Relaxed surfaces of Ag2SeO3 (P21/c)

Miller indices refer to the conventional cell with roughly a = 4.8 Å, b = 10.3 Å, c = 6.9 Å, beta = 91.1°. A slab's termination, or an adsorbate's site, needn't be the most stable one. Unless it was free, the lattice is the bulk crystal's, which may come from another functional.

A (011) slab (16 Ag, 24 O and 8 Se atoms), relaxed in r2SCAN+rVV10 with the first 20 atoms held:
48
Lattice="4.7802 0 0 -0.0725 12.3692 0 0 0 25.3436" pbc="T T F"
O 3.727 5.356 10.693
Ag 3.41 8.014 10.708
Ag 1.282 10.214 11.042
O 3.691 10.863 11.144
Se 3.63 0.191 11.285
O 1.913 0.336 11.264
Ag 1.334 2.517 11.742
O 3.884 3.148 12.106
Se 3.593 4.832 12.313
O 1.877 4.756 12.438
O 2.831 7.613 12.906
Se 1.114 7.538 13.031
O 0.824 9.221 13.238
Ag 3.374 9.852 13.601
O 2.795 12.034 14.08
Se 1.078 12.178 14.059
O 1.017 1.506 14.2
Ag 3.426 2.155 14.302
Ag 1.298 4.356 14.636
O 0.981 7.013 14.651
Se 1.167 3.965 7.208
O 2.852 4.002 7.337
O 0.811 5.539 7.794
Ag 3.389 6.182 8.078
O 2.84 8.394 8.277
Se 1.133 8.567 8.278
O 1.042 10.267 8.463
O 0.798 3.033 8.609
Ag 3.46 10.745 8.673
Ag 1.435 0.884 9.001
Ag 3.345 3.109 9.511
O 3.886 0.618 9.628
O 0.832 8.056 9.9
Ag 1.315 5.463 10.074
Ag 3.393 6.906 15.269
O 3.875 4.314 15.444
O 0.822 11.752 15.715
Ag 1.363 9.26 15.833
Ag 3.272 11.485 16.343
Ag 1.248 1.624 16.67
O 3.91 9.336 16.735
O 3.666 2.102 16.881
Se 3.575 3.802 17.065
O 1.867 3.975 17.067
Ag 1.318 6.187 17.266
O 3.897 6.83 17.55
O 1.855 8.367 18.006
Se 3.541 8.405 18.135

A (110) slab (24 Ag, 36 O and 12 Se atoms), relaxed in r2SCAN+rVV10:
72
Lattice="6.8544 0 0 0.0505 11.352 0 0 0 27.3985" pbc="T T F"
O 2.445 9.318 7.167
Ag 4.074 10.721 7.644
Ag 0.757 10.609 7.674
O 2.298 1.249 8.046
O 1.149 7.186 8.175
Se 2.559 8.088 8.391
O 5.822 0.405 8.475
Se 1.208 2.476 8.535
O 2.286 3.729 8.889
Ag 6.304 8.271 8.947
Ag 4.382 2.454 9.014
O 5.686 4.471 9.157
O 2.144 9.019 9.759
Se 4.465 5.375 9.933
O 4.997 9.761 9.877
Ag 0.894 5.406 10.02
O 0.908 1.896 10.149
Se 5.974 11.152 10.129
Ag 2.63 11.309 10.156
O 5.385 6.693 10.532
O 4.805 0.84 10.855
Ag 2.674 2.881 11.439
Ag 6.314 3.136 11.441
O 4.341 4.469 11.396
O 2.307 6.669 11.479
Ag 0.73 8.416 11.597
Ag 3.922 8.511 11.633
O 2.099 10.574 12.384
O 1.308 4.593 12.732
Ag 6.018 6.024 12.701
O 5.929 9.563 12.715
Se 2.347 5.91 13.024
Se 1.039 0.41 13.094
Ag 4.332 0.302 13.183
O 2.211 1.631 13.389
O 5.585 2.365 13.556
O 1.269 6.974 13.843
O 4.643 7.708 14.009
Ag 2.522 9.038 14.215
Se 5.815 8.929 14.304
Se 4.508 3.429 14.374
Ag 0.836 3.315 14.698
O 5.547 4.747 14.666
O 0.976 11.128 14.683
O 4.806 10.117 15.015
Ag 2.932 0.828 15.766
Ag 6.124 0.923 15.802
O 4.547 2.67 15.92
O 2.513 4.87 16.002
Ag 0.541 6.203 15.958
Ag 4.181 6.458 15.96
O 2.049 8.5 16.543
O 1.469 2.646 16.866
O 5.946 7.443 17.25
Ag 4.275 9.382 17.242
Se 0.931 9.54 17.27
Ag 5.961 3.933 17.379
Se 2.389 3.965 17.466
O 1.908 10.93 17.522
O 4.71 0.321 17.639
O 1.168 4.868 18.241
Ag 2.472 6.885 18.384
Ag 0.551 1.068 18.452
O 4.569 5.611 18.509
Se 5.646 6.863 18.864
O 1.032 8.935 18.923
Se 4.296 1.252 19.007
O 5.706 2.154 19.223
O 4.556 8.09 19.352
Ag 6.148 10.082 19.724
Ag 2.831 9.971 19.754
O 4.409 0.021 20.231

A (012) slab (32 Ag, 48 O and 16 Se atoms), relaxed in r2SCAN+rVV10 with the first 38 atoms held:
96
Lattice="4.7802 0 0 -0.0725 21.7038 0 0 0 28.1178" pbc="T T F"
Ag 3.426 21.19 11.321
Se 1.187 5.014 11.509
O 3.727 15.458 11.932
O 0.86 18.119 11.925
Ag 1.37 1.522 12.221
O 0.896 6.584 12.152
Ag 1.334 12.443 12.198
Ag 3.41 18.018 12.645
Ag 3.446 7.096 12.668
O 3.884 12.956 12.714
O 3.92 1.421 12.942
O 1.053 4.081 12.934
Se 3.593 14.526 13.357
Ag 3.462 3.763 13.509
O 1.877 14.42 13.458
Ag 1.282 20.053 13.546
O 2.867 9.076 13.703
Se 1.151 9.221 13.721
O 3.691 20.652 13.815
O 1.017 10.821 14.303
Se 3.63 0.549 14.397
O 1.913 0.694 14.415
Ag 1.318 6.006 14.609
Ag 3.426 11.42 14.572
O 2.831 17.053 14.66
Se 1.114 16.948 14.761
O 3.727 5.688 15.183
O 0.86 8.349 15.176
Ag 1.334 2.673 15.45
O 0.824 18.518 15.404
Ag 1.298 13.456 15.473
Ag 3.41 8.248 15.897
Ag 3.374 19.03 15.92
O 3.884 3.186 15.966
O 3.848 13.355 16.193
O 0.981 16.016 16.186
Se 3.593 4.756 16.609
Ag 1.282 10.284 16.797
Se 1.101 7.327 7.057
O 2.785 7.237 7.191
O 0.833 8.947 7.492
Ag 3.366 9.213 8.219
Se 1.255 14.571 8.201
O 2.936 14.733 8.284
Ag 1.259 4.217 8.506
O 0.702 6.506 8.546
O 3.68 3.582 8.584
Ag 1.248 10.988 8.865
O 0.808 15.94 9.145
O 3.709 0.965 9.342
Ag 3.29 6.188 9.304
O 1.032 13.292 9.334
Ag 1.248 0.508 9.361
Ag 3.397 16.656 9.533
O 3.735 11.047 9.609
Se 3.621 2.578 9.952
O 1.917 2.609 10.227
Ag 3.519 13.463 10.231
Ag 1.292 8.151 10.252
O 2.861 18.739 10.365
Se 1.154 18.865 10.417
O 3.734 8.686 10.733
O 1.002 20.503 10.929
Se 3.55 10.326 11.165
O 1.839 10.407 11.262
Ag 1.309 15.501 11.325
O 2.898 5.142 11.359
O 1.883 4.628 16.758
Ag 3.399 15.972 16.793
O 2.868 21.066 16.855
Se 1.158 21.148 16.952
O 3.706 10.971 17.188
O 1.046 1.083 17.385
Se 3.553 12.608 17.7
O 1.847 12.734 17.753
Ag 3.488 1.618 17.865
O 2.864 7.161 17.891
Ag 1.189 18.011 17.887
Se 1.159 7.192 18.166
O 0.972 20.426 18.509
Ag 1.311 14.817 18.585
Ag 1.49 3.582 18.814
O 1.071 8.805 18.776
Ag 3.532 9.262 18.757
O 3.676 18.182 18.784
O 3.9 15.533 18.973
Ag 3.46 20.485 19.253
O 1.1 6.187 19.533
O 4.078 3.264 19.572
Ag 3.522 5.552 19.612
O 1.772 16.741 19.834
Ag 1.414 0.557 19.899
Se 3.453 16.902 19.917
O 3.947 0.822 20.626
O 1.995 2.533 20.927
Se 3.68 2.443 21.061
